Relaxed structures from a DFT study of HCl adsorbed on a free monolayer of h-BN

They can include metastable forms and reference structures, such as a clean host or a free molecule. Learned potentials proposed many of the starting structures, and made any amorphous part.

A slab (B25ClHN25), relaxed in r2SCAN+rVV10 with the first atom held:
52
Lattice="12.5026 0 0 -6.2513 10.8276 0 0 0 17" pbc="T T F"
B 0 1.444 5.028
N 1.25 0.729 5.023
N 3.751 0.73 5.027
N 6.251 0.729 5.029
N 8.752 0.73 5.028
N 11.252 0.729 5.024
B 2.502 1.451 5.025
B 5.001 1.451 5.028
B 7.501 1.451 5.029
B 10.001 1.451 5.027
N 2.501 2.895 5.018
N 5.001 2.895 5.024
N 7.501 2.895 5.026
N 10.002 2.895 5.021
B -1.257 3.62 5.026
B 1.257 3.621 5.023
B 3.753 3.618 5.022
B 6.251 3.617 5.026
B 8.75 3.618 5.024
N -1.25 5.06 5.019
N 1.251 5.061 5.016
N 3.751 5.061 5.021
N 6.251 5.06 5.025
N 8.752 5.06 5.023
B -2.502 5.783 5.024
B 0 5.783 5.023
B 2.502 5.783 5.022
B 5.001 5.782 5.025
B 7.501 5.782 5.026
N -2.501 7.226 5.025
N 0 7.225 5.025
N 2.501 7.226 5.024
N 5.001 7.226 5.025
N 7.501 7.226 5.026
B -3.751 7.947 5.027
B -1.25 7.948 5.028
B 1.25 7.948 5.027
B 3.751 7.947 5.026
B 6.251 7.947 5.026
N -3.751 9.391 5.026
N -1.25 9.391 5.029
N 1.25 9.391 5.029
N 3.751 9.391 5.026
N 6.251 9.391 5.025
B -5.001 10.111 5.026
B -2.5 10.113 5.029
B 0 10.113 5.03
B 2.5 10.113 5.029
B 5.001 10.111 5.026
N 0 2.895 5.058
H 0.036 2.956 7.151
Cl 0.088 3.044 8.44

A slab (B25ClHN25), relaxed in r2SCAN+rVV10 with the first atom held:
52
Lattice="12.5026 0 0 -6.2513 10.8276 0 0 0 17" pbc="T T F"
B 0 1.444 5.028
N 1.25 0.729 5.023
N 3.75 0.73 5.034
N 6.251 0.73 5.038
N 8.752 0.73 5.035
N 11.252 0.729 5.024
B 2.501 1.451 5.03
B 5.001 1.452 5.037
B 7.501 1.451 5.037
B 10.001 1.451 5.032
N 2.501 2.895 5.027
N 5.001 2.895 5.035
N 7.502 2.895 5.035
N 10.002 2.895 5.029
B -1.257 3.621 5.034
B 1.257 3.621 5.032
B 3.753 3.618 5.032
B 6.251 3.617 5.037
B 8.75 3.618 5.034
N -1.251 5.061 5.031
N 1.251 5.061 5.029
N 3.751 5.061 5.033
N 6.251 5.061 5.036
N 8.752 5.061 5.034
B -2.502 5.784 5.035
B 0 5.784 5.035
B 2.502 5.784 5.034
B 5.002 5.783 5.036
B 7.501 5.783 5.037
N -2.501 7.226 5.036
N 0 7.226 5.037
N 2.501 7.226 5.035
N 5.001 7.226 5.035
N 7.502 7.226 5.035
B -3.751 7.948 5.036
B -1.25 7.948 5.039
B 1.25 7.948 5.038
B 3.751 7.948 5.035
B 6.251 7.947 5.034
N -3.751 9.392 5.033
N -1.25 9.392 5.038
N 1.25 9.392 5.038
N 3.751 9.392 5.033
N 6.251 9.391 5.029
B -5.001 10.112 5.029
B -2.501 10.113 5.036
B 0 10.113 5.04
B 2.501 10.113 5.037
B 5.001 10.111 5.03
N 0 2.895 5.063
H 0.025 2.878 7.161
Cl 0.068 2.86 8.454

A slab (B25ClHN25), relaxed in r2SCAN+rVV10 with the first atom held:
52
Lattice="12.5026 0 0 -6.2513 10.8276 0 0 0 17" pbc="T T F"
B 0 1.444 5.028
N 1.25 0.722 5.033
N 3.751 0.722 5.035
N 6.251 0.722 5.035
N 8.752 0.722 5.032
N 11.252 0.722 5.03
B 2.5 1.444 5.033
B 5.001 1.444 5.035
B 7.502 1.444 5.032
B 10.002 1.444 5.028
N 0 2.887 5.019
N 2.5 2.888 5.031
N 5.001 2.887 5.035
N 7.502 2.888 5.031
N 10.002 2.887 5.019
B -1.25 3.609 5.011
B 1.25 3.609 5.023
B 3.751 3.609 5.032
B 6.251 3.609 5.032
B 8.752 3.609 5.023
N -1.25 5.053 5
N 1.25 5.053 5.017
N 3.751 5.053 5.031
N 6.251 5.053 5.032
N 8.752 5.053 5.017
B -2.501 5.775 5.01
B 0.001 5.775 5.009
B 2.5 5.775 5.026
B 5.001 5.775 5.032
B 7.502 5.775 5.026
N -2.501 7.218 5.016
N 0 7.218 5.016
N 2.501 7.218 5.028
N 5.001 7.218 5.033
N 7.502 7.218 5.028
B -3.751 7.94 5.026
B -1.25 7.94 5.021
B 1.25 7.94 5.026
B 3.751 7.94 5.032
B 6.252 7.94 5.032
N -3.751 9.384 5.032
N -1.25 9.384 5.03
N 1.25 9.384 5.031
N 3.751 9.384 5.033
N 6.251 9.384 5.033
B -5.001 10.106 5.033
B -2.5 10.106 5.032
B 0 10.106 5.032
B 2.5 10.106 5.032
B 5.001 10.106 5.032
Cl -1.224 5.116 8.201
H -1.2 5.13 9.481

A slab (B25ClHN25), relaxed in r2SCAN+rVV10 with the first atom held:
52
Lattice="12.5026 0 0 -6.2513 10.8276 0 0 0 17" pbc="T T F"
B 0 1.444 5.028
N 1.25 0.724 5.029
N 3.751 0.724 5.03
N 6.251 0.724 5.028
N 8.752 0.724 5.026
N 11.252 0.724 5.027
B 2.5 1.446 5.03
B 5.001 1.446 5.03
B 7.502 1.446 5.029
B 10.002 1.444 5.027
N 0 2.889 5.024
N 2.5 2.89 5.028
N 5.001 2.89 5.029
N 7.502 2.89 5.028
N 10.002 2.889 5.025
B -1.25 3.604 5.03
B 1.251 3.611 5.026
B 3.751 3.612 5.028
B 6.251 3.611 5.029
B 8.751 3.611 5.029
N 1.25 5.055 5.019
N 3.751 5.055 5.024
N 6.251 5.055 5.027
N 8.752 5.055 5.026
B -2.507 5.781 5.031
B 0.007 5.781 5.025
B 2.502 5.778 5.022
B 5.001 5.777 5.026
B 7.5 5.778 5.027
N -2.501 7.221 5.025
N 0 7.221 5.019
N 2.501 7.221 5.021
N 5.001 7.221 5.025
N 7.501 7.221 5.026
B -3.752 7.944 5.027
B -1.25 7.944 5.026
B 1.252 7.944 5.022
B 3.751 7.943 5.025
B 6.251 7.943 5.027
N -3.751 9.386 5.028
N -1.25 9.386 5.027
N 1.25 9.386 5.024
N 3.751 9.386 5.025
N 6.251 9.386 5.027
B -5.001 10.108 5.029
B -2.501 10.108 5.029
B 0 10.108 5.027
B 2.501 10.108 5.026
B 5.001 10.107 5.027
N -1.25 5.055 5.062
H -1.184 5.059 7.159
Cl -1.088 5.059 8.449
